Relaxed point defects in CaLa2Co2Si3O12 (I41/acd)

Each is one defect in a periodic cell, named by the atoms that it adds and removes. Nearby atoms may have rearranged, and its site needn't be the most stable one. Unless it was free, the lattice is the bulk crystal's, which may come from another functional.

One O vacancy (Ca4Co8La8O47Si12), relaxed in r2SCAN+U:
79
Lattice="6.2259 6.2259 -6.1258 6.2259 6.2259 6.1258 6.2259 -6.2259 6.1258" pbc="T T T"
O 7.344 3.741 -3.563
La 7.727 6.231 -3.065
O 9.847 5.109 -2.451
O 5.681 5.62 -1.933
Ca 6.193 3.149 -1.546
O 8.721 2.571 -1.133
O 3.735 3.675 -1.133
O 9.943 8.792 -1.127
O 8.196 6.728 -0.614
O 11.823 4.236 -0.509
Co 6.228 0.036 -0.022
Si 9.34 1.543 -0.01
La 3.09 1.611 -0.035
La 9.345 4.621 -0.001
Si 9.322 7.769 -0.001
Co 6.262 6.245 0.09
O 5.599 2.001 0.473
O 6.836 4.255 0.484
O 11.828 10.47 0.471
O 1.974 -0.495 0.611
O 8.216 0.511 0.615
O 10.454 6.741 0.613
O 9.965 2.562 1.115
Si 6.219 3.119 1.523
Ca 12.441 3.114 1.53
Si 12.445 9.343 1.518
O 5.677 -0.6 1.927
O 11.904 0.624 1.933
O 12.992 5.605 1.932
O 9.842 -1.112 2.435
O 3.612 1.13 2.424
O 8.857 5.091 2.415
O 7.349 2.497 2.559
O 5.092 3.733 2.567
O 11.313 8.729 2.554
Si 7.746 6.262 2.924
Si 4.647 0.015 3.054
La 7.741 0.022 3.062
Si 10.883 0.005 3.064
Co 9.337 3.125 3.057
La 10.92 6.23 3.061
Si 14.018 6.235 3.051
Co 15.547 9.337 3.056
O 7.343 -2.467 3.539
O 13.578 2.492 3.556
O 11.321 3.721 3.566
O 8.828 7.354 3.645
O 9.851 1.132 3.69
O 15.062 5.116 3.675
O 6.76 5.631 4.133
O 5.676 0.632 4.177
O 12.996 6.863 4.172
Si 6.227 -3.113 4.577
Ca 6.232 3.125 4.583
Si 12.457 3.114 4.602
O 8.703 3.665 4.998
O 8.227 -0.491 5.504
O 10.451 5.731 5.496
O 16.685 6.734 5.486
O 6.845 -4.233 5.626
O 13.071 4.266 5.621
O 11.858 1.996 5.68
Si 9.348 -1.53 6.123
Co 6.222 0.007 6.12
La 9.344 1.615 6.123
La 15.564 4.623 6.123
Si 9.322 4.701 6.112
O 6.846 1.991 6.604
O 10.476 -0.498 6.756
O 8.721 -2.558 7.24
O 14.903 2.565 7.239
O 9.952 3.683 7.242
Ca 12.374 3.264 7.644
O 8.83 1.129 8.55
Co 9.334 -3.111 9.18
La 10.944 -0.014 9.182
Co 15.545 3.11 9.171
O 11.345 2.472 9.642
Co 12.45 0.003 12.225
